Relaxed structures: Pd(111) on Ca-ended CaSnO3(010) (orthorhombic perovskite structure)

The metal film is strained to fit the substrate, and the learned potential PET-MAD placed it. DFT then relaxed the substrate's upper half and the film's two nearest planes, with the rest of the film rigid.

The substrate's slab alone (24 Ca, 72 O and 24 Sn atoms), relaxed in r2SCAN+rVV10:
120
Lattice="5.4976 0 0 0 17.0109 0 0 0 34.3143" pbc="T T F"
O 1.73 1.109 5.5
O 1.015 3.944 5.5
O 1.73 6.779 5.5
O 1.015 9.614 5.5
O 1.73 12.449 5.5
O 1.015 15.284 5.5
Sn 0.097 0.029 5.933
Sn 2.649 2.864 5.933
Sn 0.097 5.699 5.933
Sn 2.649 8.534 5.933
Sn 0.097 11.37 5.933
Sn 2.649 14.205 5.933
O 4.324 1.606 6.255
O 3.92 4.441 6.255
O 4.324 7.276 6.255
O 3.92 10.112 6.255
O 4.324 12.947 6.255
O 3.92 15.782 6.255
Ca 2.863 0.289 7.794
Ca 5.381 3.124 7.794
Ca 2.863 5.959 7.794
Ca 5.381 8.794 7.794
Ca 2.863 11.629 7.794
Ca 5.381 14.465 7.794
O 2.163 2.62 7.878
O 0.584 5.455 7.878
O 2.163 8.29 7.878
O 0.584 11.125 7.878
O 2.163 13.961 7.878
O 0.584 16.796 7.878
O 4.397 1.672 9.361
O 3.848 4.507 9.361
O 4.397 7.342 9.361
O 3.848 10.178 9.361
O 4.397 13.013 9.361
O 3.848 15.848 9.361
Sn 2.748 2.826 9.84
Sn 5.497 5.661 9.84
Sn 2.748 8.496 9.84
Sn 5.497 11.331 9.84
Sn 2.748 14.166 9.84
Sn 5.497 17.002 9.84
O 1.653 1.143 10.271
O 1.094 3.978 10.271
O 1.653 6.813 10.271
O 1.094 9.649 10.271
O 1.653 12.484 10.271
O 1.094 15.319 10.271
O 4.925 0.218 11.799
Ca 0.078 2.528 11.799
O 3.321 3.053 11.799
Ca 2.671 5.364 11.799
O 4.925 5.888 11.799
Ca 0.078 8.199 11.799
O 3.321 8.723 11.799
Ca 2.671 11.034 11.799
O 4.925 11.559 11.799
Ca 0.078 13.869 11.799
O 3.321 14.394 11.799
Ca 2.671 16.704 11.799
O 1.665 1.136 13.341
O 1.083 3.971 13.341
O 1.665 6.806 13.341
O 1.083 9.641 13.341
O 1.665 12.476 13.341
O 1.083 15.311 13.341
Sn 0 -0.001 13.77
Sn 2.748 2.834 13.77
Sn 0 5.669 13.77
Sn 2.748 8.504 13.77
Sn 0 11.339 13.77
Sn 2.748 14.175 13.77
O 4.414 1.696 14.192
O 3.832 4.531 14.192
O 4.414 7.366 14.192
O 3.832 10.201 14.192
O 4.414 13.036 14.192
O 3.832 15.872 14.192
Ca 2.823 0.309 15.729
O 2.182 2.611 15.737
Ca 5.423 3.144 15.729
O 0.566 5.447 15.737
Ca 2.823 5.979 15.729
O 2.182 8.282 15.737
Ca 5.423 8.814 15.729
O 0.566 11.117 15.737
Ca 2.823 11.649 15.729
O 2.182 13.952 15.737
Ca 5.423 14.485 15.729
O 0.566 16.787 15.737
O 4.45 1.726 17.289
O 3.796 4.561 17.289
O 4.45 7.396 17.289
O 3.796 10.232 17.289
O 4.45 13.067 17.289
O 3.796 15.902 17.289
Sn 2.732 2.818 17.718
Sn 0.016 5.653 17.718
Sn 2.732 8.488 17.718
Sn 0.016 11.323 17.718
Sn 2.732 14.159 17.718
Sn 0.016 16.994 17.718
O 1.716 1.08 18.106
O 1.033 3.916 18.106
O 1.716 6.751 18.106
O 1.033 9.586 18.106
O 1.716 12.421 18.106
O 1.033 15.256 18.106
Ca 5.373 2.473 19.487
Ca 2.873 5.308 19.487
Ca 5.373 8.143 19.487
Ca 2.873 10.979 19.487
Ca 5.373 13.814 19.487
Ca 2.873 16.649 19.487
O 5.021 0.227 19.669
O 3.225 3.062 19.669
O 5.021 5.897 19.669
O 3.225 8.732 19.669
O 5.021 11.568 19.669
O 3.225 14.403 19.669

The strained film alone (56 Pd atoms), relaxed in r2SCAN+rVV10:
56
Lattice="5.4976 0 0 0 17.0109 0 0 0 34.3143" pbc="T T F"
Pd 0.265 0.403 21.954
Pd 3.013 0.403 21.954
Pd 1.835 2.833 21.954
Pd 4.584 2.833 21.954
Pd 0.657 5.263 21.954
Pd 3.406 5.263 21.954
Pd 2.228 7.693 21.954
Pd 4.977 7.693 21.954
Pd 1.05 10.123 21.954
Pd 3.799 10.123 21.954
Pd 2.621 12.553 21.954
Pd 5.37 12.553 21.954
Pd 1.443 14.983 21.954
Pd 4.191 14.983 21.954
Pd 1.573 1.259 24.192
Pd 4.322 1.259 24.192
Pd 0.395 3.689 24.192
Pd 3.144 3.689 24.192
Pd 1.966 6.119 24.192
Pd 4.714 6.119 24.192
Pd 0.787 8.549 24.192
Pd 3.536 8.549 24.192
Pd 2.358 10.979 24.192
Pd 5.107 10.979 24.192
Pd 1.18 13.409 24.192
Pd 3.929 13.409 24.192
Pd 0.002 15.839 24.192
Pd 2.751 15.839 24.192
Pd 0.156 2.114 26.396
Pd 2.905 2.114 26.396
Pd 1.726 4.544 26.396
Pd 4.475 4.544 26.396
Pd 0.548 6.974 26.396
Pd 3.297 6.974 26.396
Pd 2.119 9.405 26.396
Pd 4.868 9.405 26.396
Pd 0.941 11.835 26.396
Pd 3.69 11.835 26.396
Pd 2.512 14.265 26.396
Pd 5.261 14.265 26.396
Pd 1.334 16.695 26.396
Pd 4.082 16.695 26.396
Pd 0.025 0.494 28.643
Pd 2.773 0.494 28.643
Pd 1.595 2.924 28.643
Pd 4.344 2.924 28.643
Pd 0.417 5.354 28.643
Pd 3.166 5.354 28.643
Pd 1.988 7.785 28.643
Pd 4.737 7.785 28.643
Pd 0.81 10.215 28.643
Pd 3.559 10.215 28.643
Pd 2.381 12.645 28.643
Pd 5.13 12.645 28.643
Pd 1.203 15.075 28.643
Pd 3.952 15.075 28.643
